Relaxed structures from a DFT study of interstitial H in amorphous In-Ga-Zn oxide (In:Ga:Zn = 5:1:6)

They can include metastable forms and reference structures, such as a clean host or a free molecule. Learned potentials proposed many of the starting structures, and made any amorphous part.

A periodic cell (Ga6HIn30O90Zn36, charge +1), relaxed in r2SCAN:
163
Lattice="12.7801 0 0 0 12.7801 0 0 0 12.7801" pbc="T T T"
Zn 8.197 6.916 0.146
Zn 1.943 5.942 0.216
O 2.183 10.306 0.159
Zn 11.772 1.443 0.28
Zn 9.781 3.947 0.343
O 12.12 9.899 0.287
O 7.271 12.769 0.545
O 5.574 9.547 0.607
O 4.199 12.744 0.646
In 11.704 6.227 0.752
Zn 4.468 7.985 0.838
O 10.784 12.609 0.964
O 0.382 2.282 1.243
O 5.447 2.763 1.18
In 8.856 1.052 1.272
Zn 6.883 4.042 1.311
In 5.678 11.585 1.399
O 0.783 5.495 1.688
O 8.12 7.921 1.722
In 8.565 9.89 1.712
O 8.538 3.03 1.758
O 10.872 4.567 1.977
O 1.272 8.552 2.218
Zn 2.448 10.097 2.154
O 11.224 7.49 2.346
In 12.095 9.361 2.345
Zn 1.172 1.2 2.739
Zn 12.649 3.975 2.725
O 6.684 5.323 2.707
O 4.33 7.609 2.728
Ga 5.06 1.998 2.793
O 10.258 10.362 2.784
O 4.183 10.633 2.756
O 7.015 10.678 2.848
O 1.831 11.889 3.019
O 3.192 1.55 3.091
Zn 10.713 12.291 3.054
O 5.697 0.297 3.22
Zn 7.847 6.774 3.18
O 9.015 0.439 3.298
In 9.399 3.933 3.43
O 2.968 5.156 3.449
In 1.54 6.664 3.358
In 5.557 9.162 3.4
O 12.358 0.27 3.613
In 4.934 5.788 3.668
In 3.744 12.357 3.89
O 0.809 2.822 3.986
Ga 11.038 6.687 3.982
Zn 7.378 12.277 4.044
O 5.036 3.23 4.145
O 9.343 5.938 4.198
O 12.46 5.562 4.292
O 12.369 10.144 4.285
In 2.841 3.312 4.371
O 6.721 7.693 4.456
Ga 0.667 11.635 4.472
O 7.952 3.067 4.664
O 10.787 3.009 4.758
Zn 10.423 9.817 4.828
Zn 12.346 1.596 5.104
O 1.821 7.558 5.218
O 8.545 10.33 5.204
In 9.213 1.582 5.338
O 11.108 8.002 5.256
O 5.09 9.765 5.374
Zn 0.442 8.911 5.633
O 1.906 10.365 5.563
O 5.027 5.352 5.704
Zn 3.305 8.95 5.706
In 6.361 3.732 5.775
O 10.449 12.739 5.834
O 7.686 0.093 5.925
O 3.905 12.484 5.943
In 7.182 8.973 5.993
In 12 4.473 6.08
Zn 8.813 6.084 6.08
O 0.528 12.612 6.067
O 2.985 2.683 6.279
Ga 9.141 11.555 6.454
O 12.389 2.532 6.888
O 10.75 10.263 6.905
Zn 5.107 11.173 6.886
O 7.53 5.018 7.011
O 1.075 4.834 7.087
O 10.463 5.507 7.103
O 8.649 7.814 7.074
Zn 11.793 11.931 7.104
In 4.239 1.364 7.24
Zn 5.249 6.324 7.211
O 3.702 7.673 7.181
In 2.102 11.717 7.204
In 1.841 6.712 7.364
In 10.777 8.083 7.365
O 9.103 2.172 7.484
O 5.999 2.517 7.519
O 0.227 8.213 7.525
O 6.346 9.787 7.696
In 1.543 2.819 7.756
In 7.462 0.899 8.016
Zn 11.01 1.983 8.138
O 3.566 10.441 8.075
O 2.414 0.762 8.226
O 8.631 11.788 8.217
O 5.579 12.701 8.219
In 8.977 4.214 8.298
Zn 4.786 8.797 8.394
O 11.447 0.215 8.741
O 5.876 6.994 8.834
Zn 7.774 7.471 8.812
O 0.846 11.153 8.95
O 3.464 2.992 9.116
Zn 12.679 9.445 9.103
Zn 7.397 10.591 9.054
Zn 5.518 3.173 9.416
O 2.655 6.299 9.509
O 10.975 8.404 9.509
O 10.557 3.298 9.572
O 12.468 5.811 9.64
Zn 9.896 12.323 9.627
O 8.775 5.962 9.652
Zn 0.248 0.1 9.842
O 0.673 2.23 9.755
O 7.607 3.411 9.874
O 8.026 8.992 10.016
In 2.752 10.231 9.992
Zn 2.636 1.447 10.083
Zn 5.04 12.427 10.081
Zn 3.014 4.465 10.237
O 8.376 0.638 10.278
In 10.658 6.388 10.433
Zn 1.058 6.906 10.447
O 4.479 8.973 10.384
In 12.438 3.908 10.491
O 5.062 4.759 10.585
In 4.492 6.853 10.61
O 1.208 8.945 10.575
O 6.411 11.212 10.647
O 3.203 12.151 10.623
Zn 9.165 2.371 10.687
O 5.557 1.532 10.782
H 6.523 1.458 10.877
In 7.124 5.217 10.865
O 10.707 11.128 10.921
In 9.792 9.265 11.133
In 6.423 9.268 11.514
O 1.595 4.467 11.62
O 6.503 7.127 11.733
Zn 7.845 12.079 11.651
O 0.242 12.713 11.904
O 2.775 1.697 12.012
O 11.191 4.862 11.963
O 10.03 7.433 12.175
O 10.04 2.083 12.428
O 0.444 7.247 12.367
Ga 11.621 11.568 12.448
O 3.472 6.901 12.47
Ga 0.924 9.038 12.465
O 8.409 10.235 12.454
Zn 4.703 1.665 12.597
In 2.372 12.384 12.551
O 8.067 4.956 12.713
Zn 1.581 2.951 12.754

A periodic cell (Ga6HIn30O90Zn36, charge +1), relaxed in HSE06:
163
Lattice="12.7801 0 0 0 12.7801 0 0 0 12.7801" pbc="T T T"
Zn 8.211 6.923 0.128
Zn 1.973 5.939 0.223
O 2.171 10.308 0.19
Zn 11.757 1.44 0.297
O 12.134 9.907 0.304
Zn 9.781 3.964 0.353
O 5.586 9.55 0.581
O 4.209 12.711 0.625
O 7.277 12.759 0.569
In 11.745 6.21 0.762
Zn 4.526 7.958 0.847
O 10.777 12.61 0.944
O 0.392 2.268 1.228
O 5.452 2.748 1.187
In 8.838 1.073 1.276
Zn 6.881 4.046 1.324
In 5.677 11.564 1.4
O 0.803 5.496 1.701
O 8.169 7.897 1.723
In 8.55 9.868 1.707
O 8.539 3.043 1.78
O 10.886 4.561 1.979
Zn 2.441 10.093 2.178
O 1.268 8.545 2.287
In 12.092 9.342 2.345
O 11.255 7.465 2.35
Zn 1.168 1.193 2.74
Zn 12.662 3.967 2.72
O 6.64 5.346 2.692
O 4.373 7.614 2.737
Ga 5.061 1.994 2.799
O 10.252 10.347 2.757
O 4.191 10.633 2.763
O 7.013 10.666 2.842
Zn 10.711 12.285 3.015
O 3.198 1.547 3.091
O 1.841 11.887 3.05
O 5.69 0.293 3.218
Zn 7.825 6.77 3.185
O 9.024 0.45 3.283
In 9.422 3.929 3.437
In 1.51 6.651 3.39
In 5.551 9.175 3.44
O 2.949 5.157 3.487
O 12.356 0.252 3.605
In 4.907 5.782 3.658
In 3.748 12.359 3.884
O 0.821 2.814 3.981
Ga 11.023 6.684 3.99
Zn 7.386 12.295 4.016
O 5.035 3.212 4.16
O 9.337 5.926 4.195
O 12.441 5.561 4.313
O 12.357 10.142 4.273
In 2.846 3.296 4.37
O 6.762 7.749 4.462
Ga 0.658 11.627 4.476
O 10.792 2.992 4.748
O 7.969 3.086 4.676
Zn 10.412 9.824 4.803
Zn 12.345 1.589 5.094
O 1.793 7.546 5.238
O 8.551 10.345 5.219
In 9.214 1.597 5.343
O 11.073 8.004 5.263
O 5.067 9.752 5.393
Zn 0.428 8.913 5.631
O 1.878 10.363 5.586
O 5.071 5.37 5.675
Zn 3.278 8.956 5.738
In 6.372 3.742 5.771
O 10.446 12.769 5.842
O 7.695 0.109 5.907
O 3.894 12.494 5.93
In 7.213 8.983 6.006
In 11.996 4.456 6.085
Zn 8.835 6.065 6.1
O 0.531 12.613 6.061
O 2.979 2.699 6.283
Ga 9.145 11.583 6.447
O 12.398 2.53 6.886
O 10.749 10.299 6.896
Zn 5.094 11.173 6.877
O 7.532 5.006 7.021
O 1.053 4.84 7.112
O 10.439 5.399 7.101
O 8.663 7.81 7.085
Zn 11.793 11.969 7.106
In 4.231 1.369 7.22
Zn 5.21 6.33 7.2
O 3.664 7.657 7.195
In 2.1 11.732 7.198
In 1.804 6.715 7.364
In 10.755 8.181 7.365
O 9.094 2.162 7.495
O 5.987 2.511 7.499
O 0.2 8.214 7.525
O 6.349 9.788 7.681
In 1.542 2.828 7.755
In 7.45 0.899 7.981
Zn 11.017 1.996 8.145
O 3.553 10.432 8.05
O 2.424 0.772 8.218
O 8.621 11.804 8.206
O 5.577 12.711 8.199
In 8.97 4.198 8.304
Zn 4.79 8.791 8.379
O 11.443 0.225 8.755
O 5.864 7.007 8.815
Zn 7.768 7.457 8.821
O 0.849 11.153 8.929
Zn 7.39 10.599 9.041
O 3.459 3.012 9.112
Zn 12.685 9.442 9.104
Zn 5.517 3.173 9.411
O 2.654 6.313 9.525
O 10.959 8.421 9.497
O 10.558 3.294 9.588
Zn 9.888 12.326 9.626
O 12.457 5.833 9.668
O 8.775 5.952 9.661
O 0.674 2.265 9.75
Zn 0.239 0.079 9.85
O 7.605 3.413 9.879
O 8.02 9.002 10.005
In 2.756 10.219 9.957
Zn 2.635 1.475 10.072
Zn 5.044 12.425 10.065
Zn 3.015 4.482 10.239
O 8.378 0.626 10.298
In 10.647 6.402 10.431
O 4.471 8.969 10.368
In 12.431 3.93 10.484
Zn 1.065 6.909 10.47
O 5.079 4.776 10.567
In 4.503 6.856 10.605
O 1.21 8.964 10.577
O 6.411 11.209 10.639
O 3.206 12.119 10.601
Zn 9.161 2.36 10.692
H 6.53 1.445 10.845
O 5.566 1.521 10.774
In 7.13 5.208 10.87
O 10.694 11.123 10.931
In 9.772 9.273 11.121
In 6.418 9.272 11.494
O 1.596 4.46 11.633
O 6.52 7.136 11.707
Zn 7.831 12.074 11.667
O 0.254 12.688 11.895
O 2.79 1.664 12.002
O 11.201 4.885 11.97
O 10.034 7.455 12.147
O 0.478 7.262 12.394
Ga 11.623 11.562 12.446
O 10.025 2.098 12.453
O 3.525 6.868 12.48
Ga 0.922 9.059 12.457
O 8.403 10.221 12.459
In 2.397 12.356 12.517
Zn 4.724 1.637 12.601
Zn 1.602 2.922 12.738
O 8.062 4.957 12.71

A periodic cell (Ga6In30O90Zn36), relaxed in r2SCAN:
162
Lattice="12.7801 0 0 0 12.7801 0 0 0 12.7801" pbc="T T T"
Zn 11.768 1.449 0.235
Zn 1.921 5.982 0.228
Zn 8.174 6.94 0.152
O 2.147 10.334 0.209
Zn 9.764 3.974 0.337
O 12.095 9.925 0.297
O 4.204 0.016 0.646
O 5.56 9.582 0.611
O 7.284 12.772 0.561
In 11.683 6.264 0.753
Zn 4.458 8.022 0.847
O 10.767 12.629 0.959
O 5.431 2.775 1.132
In 8.861 1.078 1.267
O 0.314 2.342 1.257
Zn 6.861 4.057 1.293
In 5.66 11.618 1.4
O 0.759 5.532 1.697
O 8.105 7.961 1.723
In 8.551 9.937 1.7
O 8.521 3.054 1.754
O 10.843 4.608 1.977
Zn 2.427 10.117 2.185
O 11.199 7.524 2.348
O 1.254 8.571 2.274
In 12.082 9.391 2.355
Zn 1.143 1.24 2.727
Ga 5.022 2.022 2.742
Zn 12.624 3.992 2.702
O 6.672 5.346 2.69
O 4.337 7.633 2.734
O 10.244 10.391 2.787
O 4.171 10.661 2.768
O 7.005 10.715 2.854
O 1.816 11.915 3.031
O 3.162 1.581 3.07
Zn 10.708 12.319 3.054
O 5.677 0.336 3.217
Zn 7.835 6.798 3.168
O 9.013 0.473 3.297
In 9.383 3.949 3.43
In 1.512 6.683 3.386
In 5.553 9.193 3.405
O 2.955 5.189 3.461
O 12.349 0.303 3.623
In 4.929 5.807 3.673
In 3.726 12.397 3.888
O 0.792 2.862 3.982
Ga 11.019 6.71 3.978
Zn 7.361 12.334 4.037
O 5.023 3.252 4.109
O 9.325 5.959 4.193
O 12.443 5.591 4.29
O 12.357 10.18 4.294
In 2.829 3.337 4.37
O 6.71 7.705 4.455
Ga 0.66 11.669 4.487
O 7.945 3.075 4.665
O 10.778 3.037 4.762
Zn 10.423 9.841 4.838
Zn 12.36 1.631 5.121
O 1.81 7.591 5.24
O 8.548 10.334 5.212
O 11.1 8.022 5.256
In 9.22 1.603 5.356
O 5.093 9.782 5.381
Zn 0.435 8.949 5.649
O 1.891 10.399 5.576
O 5.012 5.343 5.706
Zn 3.297 8.989 5.739
In 6.346 3.723 5.768
O 10.454 12.749 5.831
O 7.694 0.113 5.921
O 3.896 12.49 5.939
In 7.181 8.981 5.991
In 12.004 4.5 6.083
Zn 8.807 6.098 6.078
O 0.534 12.656 6.078
O 2.923 2.592 6.233
Ga 9.135 11.578 6.445
O 12.39 2.567 6.901
O 10.77 10.277 6.912
Zn 5.112 11.174 6.888
O 7.519 5.029 6.994
O 1.085 4.867 7.061
O 10.459 5.535 7.1
O 8.647 7.825 7.073
Zn 11.799 11.957 7.122
In 4.251 1.37 7.231
Zn 5.254 6.297 7.227
O 3.722 7.665 7.17
In 2.111 11.766 7.216
In 1.84 6.742 7.374
In 10.778 8.093 7.369
O 9.102 2.188 7.49
O 5.992 2.523 7.52
O 0.221 8.243 7.538
O 6.347 9.762 7.705
In 1.557 2.854 7.787
O 3.548 10.415 8.037
In 7.465 0.913 8.061
Zn 11.018 2.02 8.168
O 8.644 11.784 8.209
O 5.603 12.672 8.177
O 2.474 0.783 8.302
In 8.955 4.232 8.299
Zn 4.787 8.784 8.396
O 11.479 0.251 8.747
Zn 7.761 7.497 8.806
O 5.877 6.969 8.853
O 0.839 11.2 8.931
O 3.362 3.18 9.001
Zn 7.391 10.611 9.043
Zn 12.646 9.509 9.098
Zn 5.509 3.126 9.494
O 2.625 6.383 9.523
O 10.958 8.425 9.511
O 10.519 3.339 9.581
O 12.445 5.839 9.641
O 8.755 5.985 9.649
Zn 9.934 12.326 9.608
Zn 0.34 0.22 9.819
O 0.642 2.279 9.752
O 7.58 3.443 9.868
O 8.012 9.007 10.014
In 2.746 10.231 9.963
Zn 2.955 1.536 10.119
Zn 5.054 12.48 10.081
O 8.422 0.648 10.219
Zn 2.97 4.535 10.245
In 10.633 6.409 10.433
O 4.481 8.985 10.377
In 12.415 3.932 10.489
Zn 1.016 6.954 10.451
O 5.072 1.571 10.605
O 5.026 4.783 10.618
In 4.477 6.876 10.633
O 1.173 8.993 10.576
O 6.407 11.235 10.63
Zn 9.102 2.399 10.693
O 3.206 12.087 10.655
In 7.09 5.249 10.853
O 10.715 11.121 10.905
In 9.768 9.287 11.138
In 6.422 9.307 11.52
O 1.568 4.52 11.637
Zn 7.772 12.205 11.608
O 6.488 7.161 11.747
O 0.208 12.752 11.908
O 11.176 4.893 11.968
O 2.673 1.695 12.059
O 10.012 7.452 12.18
O 10.019 2.11 12.418
O 0.425 7.292 12.378
O 8.384 10.263 12.445
Ga 11.607 11.591 12.433
Zn 4.722 1.692 12.498
O 3.45 6.944 12.487
Ga 0.9 9.086 12.459
In 2.371 12.405 12.545
Zn 1.524 2.984 12.748
O 8.048 4.982 12.701

A periodic cell (Ga6HIn30O90Zn36, net moment 1 μB), relaxed in r2SCAN:
163
Lattice="12.7801 0 0 0 12.7801 0 0 0 12.7801" pbc="T T T"
Zn 11.706 1.584 0.05
Zn 8.2 6.946 0.132
O 2.324 10.099 0.233
Zn 9.719 3.998 0.322
Zn 1.97 5.905 0.311
O 12.118 9.809 0.353
O 7.296 12.763 0.478
O 5.553 9.595 0.58
In 11.707 6.22 0.736
O 4.231 12.745 0.68
Zn 4.392 8.092 0.796
O 10.853 12.7 0.907
O 5.419 2.749 1.144
In 8.845 1.072 1.243
O 0.297 2.282 1.313
Zn 6.837 4.058 1.27
In 5.747 11.588 1.382
O 0.746 5.522 1.749
In 8.643 9.807 1.732
O 8.474 3.047 1.765
O 8.033 7.876 1.754
O 10.848 4.56 1.958
Zn 2.481 10.009 2.239
O 11.141 7.512 2.3
O 1.278 8.507 2.393
In 12.133 9.324 2.406
Zn 12.669 3.898 2.631
Zn 1.155 1.204 2.722
O 6.631 5.28 2.728
O 4.363 7.662 2.698
Ga 5.079 1.974 2.757
O 10.317 10.396 2.776
O 4.226 10.628 2.753
O 7.086 10.675 2.828
Zn 10.774 12.332 2.947
O 1.845 11.85 3.024
O 3.196 1.532 3.084
O 5.741 0.283 3.206
Zn 7.805 6.714 3.188
O 9.066 0.451 3.272
In 9.395 3.925 3.399
In 5.623 9.172 3.368
O 2.974 5.168 3.452
In 1.48 6.617 3.455
O 12.384 0.26 3.645
In 4.91 5.861 3.665
In 3.765 12.347 3.848
Ga 10.987 6.712 3.934
Zn 7.448 12.256 4.04
O 0.84 2.836 4.056
O 5.057 3.161 4.15
O 9.321 5.92 4.182
In 2.885 3.306 4.339
O 12.412 5.609 4.261
O 12.402 10.158 4.336
O 6.745 7.71 4.478
Ga 0.705 11.652 4.504
O 10.806 3.023 4.728
O 7.973 3.074 4.67
Zn 10.467 9.856 4.834
Zn 12.324 1.587 5.12
O 11.056 8.017 5.22
O 8.598 10.391 5.204
In 9.246 1.592 5.321
O 1.879 7.593 5.262
O 5.14 9.808 5.353
O 1.95 10.409 5.596
In 6.37 3.746 5.747
O 5.048 5.374 5.683
Zn 0.503 8.955 5.663
Zn 3.356 8.981 5.725
O 10.531 0.047 5.949
O 7.756 0.102 5.916
O 3.901 12.511 5.91
In 11.952 4.513 6.012
Zn 8.784 6.151 6.041
In 7.223 9.033 5.976
O 0.583 12.673 6.092
O 3.22 2.869 6.321
Ga 9.252 11.57 6.485
O 1.093 4.932 6.821
O 12.355 2.58 6.903
O 10.815 10.287 6.915
Zn 5.13 11.164 6.859
O 7.518 5.07 6.975
In 4.362 1.357 7.146
O 10.464 5.598 7.057
O 8.658 7.859 7.054
Zn 5.328 6.293 7.226
O 3.783 7.681 7.188
In 2.137 11.79 7.235
Zn 11.89 11.945 7.225
In 10.803 8.047 7.342
O 9.121 2.257 7.429
In 1.881 6.744 7.363
O 6.065 2.53 7.54
In 1.543 2.949 7.466
O 0.241 8.217 7.511
O 6.373 9.774 7.707
In 7.537 0.907 7.985
O 3.581 10.467 8.048
Zn 10.964 1.986 8.149
O 5.632 12.678 8.137
O 2.518 0.933 8.209
In 8.992 4.287 8.244
O 8.69 11.773 8.227
Zn 4.841 8.784 8.405
O 11.475 0.27 8.83
Zn 7.799 7.535 8.793
O 5.931 6.902 8.893
O 0.78 11.185 8.858
Zn 12.651 9.456 9.08
Zn 7.4 10.646 9.065
H 4.142 2.484 9.424
O 1.683 3.246 9.477
O 10.575 3.413 9.494
O 2.655 6.336 9.498
O 10.978 8.391 9.489
Zn 5.745 2.944 9.646
O 12.501 5.792 9.64
O 8.791 6.008 9.612
Zn 9.888 12.321 9.708
O 7.603 3.524 9.866
In 2.744 10.16 9.942
O 8.443 0.819 10.041
O 8.038 9.035 9.988
Zn 4.957 12.409 9.96
Zn 2.547 1.472 10.058
Zn 0.077 12.751 10.132
Zn 2.935 4.482 10.322
In 10.68 6.338 10.429
O 4.501 8.979 10.356
In 12.543 3.865 10.483
O 4.946 4.657 10.505
Zn 1.059 6.882 10.489
Zn 9.205 2.512 10.636
In 4.471 6.866 10.624
O 1.171 8.957 10.554
O 6.418 11.296 10.627
O 3.174 12.063 10.565
O 5.631 1.348 10.835
In 7.077 5.333 10.786
O 10.754 11.131 10.958
In 9.808 9.257 11.125
O 12.716 1.896 11.171
Zn 7.233 0.155 11.383
In 6.517 9.358 11.544
O 6.469 7.165 11.707
O 1.622 4.477 11.81
O 2.786 1.6 11.94
O 0.483 12.154 11.94
O 11.182 4.856 11.96
O 10.034 7.4 12.152
O 9.844 2.128 12.413
O 0.478 7.246 12.389
Zn 4.688 1.657 12.531
O 3.472 6.895 12.482
Ga 0.932 9.04 12.451
O 8.421 9.984 12.509
Ga 11.647 11.497 12.54
Zn 1.413 2.736 12.607
In 2.491 12.212 12.552
O 7.994 4.987 12.665

A periodic cell (Ga6HIn30O90Zn36, net moment 1 μB), relaxed in HSE06:
163
Lattice="12.7801 0 0 0 12.7801 0 0 0 12.7801" pbc="T T T"
Zn 11.777 1.593 0.036
Zn 8.22 6.973 0.095
Zn 9.745 4.033 0.346
Zn 2.062 5.933 0.347
O 2.299 10.138 0.262
O 12.137 9.832 0.361
O 7.273 0.065 0.536
O 5.617 9.615 0.532
O 4.238 12.735 0.615
In 11.823 6.17 0.797
Zn 4.491 8.068 0.799
O 10.864 12.723 0.888
O 5.438 2.768 1.171
In 8.845 1.141 1.261
O 0.353 2.283 1.328
Zn 6.846 4.101 1.289
In 5.731 11.612 1.382
In 8.619 9.918 1.627
O 8.096 7.976 1.675
O 8.481 3.101 1.788
O 0.833 5.491 1.779
O 10.9 4.537 1.981
O 11.174 7.479 2.281
Zn 2.467 10.036 2.252
O 1.266 8.517 2.427
In 12.112 9.309 2.398
Zn 1.186 1.195 2.739
Zn 12.71 3.869 2.656
O 6.61 5.394 2.657
O 4.38 7.703 2.696
O 10.299 10.406 2.718
O 4.231 10.668 2.736
Ga 5.104 1.993 2.792
O 7.079 10.697 2.79
Zn 10.771 12.351 2.932
O 3.232 1.554 3.101
Zn 7.825 6.801 3.116
O 1.868 11.882 3.062
O 5.735 0.296 3.218
O 9.072 0.488 3.263
In 9.425 3.932 3.418
In 5.612 9.222 3.376
O 3.006 5.196 3.519
In 1.489 6.62 3.478
O 12.389 0.262 3.64
In 4.932 5.912 3.67
Ga 10.975 6.704 3.923
In 3.775 12.368 3.871
Zn 7.459 12.286 4.013
O 0.884 2.832 4.083
O 9.296 5.933 4.149
O 5.088 3.18 4.169
O 12.407 5.624 4.27
O 12.376 10.172 4.309
In 2.923 3.319 4.363
O 6.75 7.752 4.426
Ga 0.697 11.65 4.5
O 10.808 3.022 4.743
O 7.995 3.1 4.695
Zn 10.42 9.869 4.777
Zn 12.336 1.6 5.102
O 11.006 8.032 5.177
O 8.548 10.408 5.173
O 1.863 7.603 5.262
O 5.113 9.809 5.342
In 9.237 1.614 5.354
Zn 0.479 8.959 5.631
O 1.912 10.415 5.605
O 5.128 5.393 5.66
Zn 3.325 9.001 5.734
In 6.381 3.733 5.773
O 10.488 0.034 5.893
O 7.735 0.13 5.918
In 7.226 9.018 5.949
O 3.872 12.526 5.935
In 11.956 4.514 6.007
Zn 8.775 6.085 6.041
O 0.576 12.667 6.089
O 3.231 2.845 6.343
Ga 9.197 11.584 6.445
O 1.096 4.926 6.792
Zn 5.116 11.165 6.843
O 12.357 2.583 6.897
O 10.752 10.287 6.856
O 7.561 4.983 7.021
O 10.458 5.551 7.044
O 8.63 7.825 7.027
Zn 11.839 11.931 7.103
In 4.291 1.322 7.238
Zn 5.267 6.315 7.209
O 3.744 7.668 7.175
In 2.126 11.803 7.237
In 1.851 6.735 7.337
In 10.751 8.08 7.284
In 1.537 2.954 7.444
O 0.185 8.14 7.449
O 9.123 2.191 7.498
O 5.996 2.521 7.563
O 6.372 9.772 7.659
In 7.519 0.885 8.012
O 3.576 10.45 8.007
Zn 11.022 1.966 8.177
O 8.674 11.777 8.204
O 5.631 12.675 8.153
O 2.438 0.953 8.313
In 9.058 4.261 8.283
Zn 4.849 8.773 8.358
O 11.537 0.205 8.774
O 5.92 6.935 8.85
Zn 7.802 7.508 8.787
O 0.83 10.974 8.78
Zn 7.376 10.637 9.014
Zn 12.691 9.26 9.055
Zn 5.812 3.145 9.443
O 1.639 3.367 9.427
O 10.921 8.42 9.427
O 10.599 3.351 9.534
O 2.653 6.367 9.486
O 8.805 6.002 9.621
Zn 9.917 12.355 9.621
O 12.468 5.868 9.684
O 7.68 3.504 9.903
In 2.759 10.093 9.893
O 8.005 9.043 9.985
Zn 12.749 12.173 10.036
Zn 4.967 12.396 9.992
O 8.42 0.681 10.193
Zn 1.815 1.528 10.159
Zn 2.918 4.518 10.3
O 4.511 8.942 10.32
O 4.95 4.661 10.394
In 12.505 3.958 10.504
In 10.659 6.439 10.458
O 5.093 1.618 10.555
H 4.131 1.761 10.568
In 4.492 6.834 10.581
Zn 1.095 6.855 10.555
O 1.184 8.937 10.585
O 6.401 11.269 10.605
O 3.201 11.944 10.563
Zn 9.192 2.415 10.677
In 7.128 5.307 10.809
O 10.871 11.165 10.894
In 9.79 9.351 11.049
O 0.051 2.038 11.198
In 6.424 9.313 11.452
Zn 7.772 12.224 11.602
O 6.482 7.148 11.667
O 1.659 4.542 11.821
O 2.768 1.607 11.89
O 0.469 12.203 11.898
O 11.167 4.963 11.985
O 9.967 7.557 12.087
O 8.475 10.359 12.392
O 9.904 2.168 12.458
O 3.564 6.884 12.47
O 0.531 7.252 12.453
Ga 0.945 9.05 12.476
In 2.5 12.206 12.484
Zn 4.66 1.677 12.622
Ga 11.663 11.511 12.566
Zn 1.478 2.819 12.661
O 8.02 5.016 12.677

A periodic cell (Ga6HIn30O90Zn36, charge -1), relaxed in r2SCAN:
163
Lattice="12.7801 0 0 0 12.7801 0 0 0 12.7801" pbc="T T T"
Zn 11.693 1.593 0.053
Zn 8.193 6.943 0.127
O 2.327 10.108 0.246
Zn 9.713 3.997 0.309
Zn 1.96 5.902 0.308
O 12.129 9.816 0.345
O 7.337 12.694 0.521
O 5.557 9.598 0.597
In 11.698 6.226 0.726
O 4.212 12.744 0.717
Zn 4.38 8.112 0.823
O 10.863 12.698 0.894
O 5.418 2.75 1.149
In 8.843 1.072 1.248
O 0.302 2.283 1.305
Zn 6.836 4.057 1.253
In 5.735 11.586 1.406
O 0.733 5.534 1.749
In 8.623 9.819 1.74
O 8.473 3.049 1.755
O 8.074 7.87 1.757
O 10.845 4.561 1.948
Zn 2.473 10.035 2.246
O 11.15 7.513 2.301
O 1.281 8.518 2.396
In 12.131 9.328 2.394
Zn 12.672 3.899 2.618
Zn 1.153 1.202 2.716
O 6.64 5.298 2.697
O 4.377 7.641 2.716
Ga 5.061 1.977 2.757
O 10.314 10.395 2.77
O 4.221 10.626 2.787
O 7.073 10.668 2.856
Zn 10.77 12.327 2.931
O 1.849 11.863 3.033
O 3.191 1.529 3.107
O 5.734 0.296 3.229
Zn 7.799 6.727 3.196
O 9.07 0.45 3.275
In 9.395 3.929 3.389
O 2.945 5.163 3.447
In 5.609 9.163 3.406
In 1.473 6.628 3.457
O 12.376 0.258 3.628
In 4.899 5.8 3.641
Ga 10.986 6.713 3.933
In 3.765 12.348 3.892
O 0.824 2.831 4.048
Zn 7.445 12.261 4.045
O 5.039 3.235 4.087
O 9.322 5.921 4.181
In 2.864 3.304 4.346
O 12.41 5.611 4.261
O 12.403 10.152 4.329
O 6.774 7.729 4.498
Ga 0.694 11.654 4.495
O 7.971 3.064 4.638
O 10.801 3.026 4.72
Zn 10.476 9.853 4.836
Zn 12.311 1.576 5.118
O 11.057 8.014 5.222
O 8.619 10.387 5.208
In 9.244 1.595 5.321
O 1.882 7.596 5.269
O 5.149 9.822 5.381
O 1.953 10.416 5.58
In 6.366 3.725 5.718
O 5.056 5.371 5.67
Zn 0.512 8.96 5.666
Zn 3.362 8.998 5.774
O 7.774 0.086 5.914
O 10.542 0.058 5.953
In 11.947 4.513 6.011
Zn 8.785 6.16 6.04
In 7.234 9.053 5.996
O 3.911 12.535 5.95
O 0.572 12.672 6.074
O 3.209 2.856 6.314
Ga 9.265 11.578 6.483
O 1.094 4.925 6.81
O 12.341 2.583 6.896
O 10.832 10.288 6.916
Zn 5.13 11.178 6.897
O 7.508 5.077 6.952
O 10.461 5.599 7.056
O 8.669 7.864 7.062
In 4.344 1.385 7.246
Zn 5.374 6.265 7.222
O 3.805 7.65 7.183
In 2.134 11.798 7.224
Zn 11.903 11.946 7.239
In 10.813 8.041 7.345
O 9.131 2.259 7.421
O 6.127 2.464 7.402
In 1.893 6.731 7.36
In 1.532 2.93 7.464
O 0.249 8.213 7.511
O 6.378 9.771 7.731
In 7.532 0.911 7.985
O 3.556 10.412 8.002
O 2.428 0.917 8.195
Zn 10.961 1.995 8.155
In 8.959 4.278 8.24
O 8.699 11.771 8.224
O 5.63 12.668 8.184
Zn 4.86 8.748 8.408
O 11.49 0.283 8.833
Zn 7.804 7.537 8.799
O 0.775 11.182 8.841
O 5.945 6.878 8.901
Zn 12.652 9.461 9.08
Zn 7.412 10.654 9.082
H 4.116 2.532 9.195
O 1.64 3.275 9.469
O 10.556 3.423 9.497
O 2.648 6.345 9.498
O 10.985 8.386 9.489
O 12.491 5.798 9.637
O 8.781 5.999 9.61
Zn 5.673 2.91 9.73
Zn 9.903 12.325 9.705
O 7.569 3.516 9.843
In 2.756 10.148 9.913
O 8.457 0.809 10.041
Zn 2.663 1.565 10.011
O 8.054 9.03 9.99
Zn 4.997 12.432 10.028
Zn 0.124 0.025 10.116
Zn 2.933 4.479 10.304
In 10.668 6.324 10.421
O 4.507 8.965 10.352
In 12.536 3.866 10.475
Zn 1.05 6.885 10.484
Zn 9.173 2.517 10.63
O 4.925 4.702 10.591
O 1.179 8.961 10.553
O 3.208 12.028 10.556
In 4.46 6.862 10.658
O 6.447 11.277 10.654
In 7.047 5.326 10.771
O 5.684 1.314 10.92
O 10.752 11.121 10.953
In 9.817 9.248 11.129
O 12.696 1.903 11.182
Zn 7.256 0.155 11.419
In 6.524 9.351 11.556
O 6.479 7.174 11.719
O 1.627 4.475 11.811
O 2.794 1.588 11.914
O 0.497 12.149 11.912
O 11.181 4.851 11.958
O 10.043 7.387 12.152
O 9.828 2.124 12.408
O 0.471 7.252 12.384
Ga 0.948 9.041 12.448
Zn 4.692 1.646 12.547
O 3.44 6.939 12.504
O 8.43 9.956 12.514
Ga 11.662 11.503 12.518
In 2.503 12.217 12.521
Zn 1.41 2.714 12.576
O 7.99 4.982 12.645
